Relaxed crystal structures

Ag2CdSiTe2S2 (C2), relaxed in r2SCAN:
{"group": "C2", "cell": {"a": 13.343, "b": 5.916, "c": 5.856, "beta": 114.11}, "sites": [["Ag", "4c", 0.2476, 0, 0.3113], ["Cd", "2a", 0, 0.5174, 0], ["Si", "2b", 0, 0.0572, 0.5], ["Te", "4c", 0.1299, 0.8036, 0.8423], ["S", "4c", 0.1042, 0.2491, 0.3762]]}
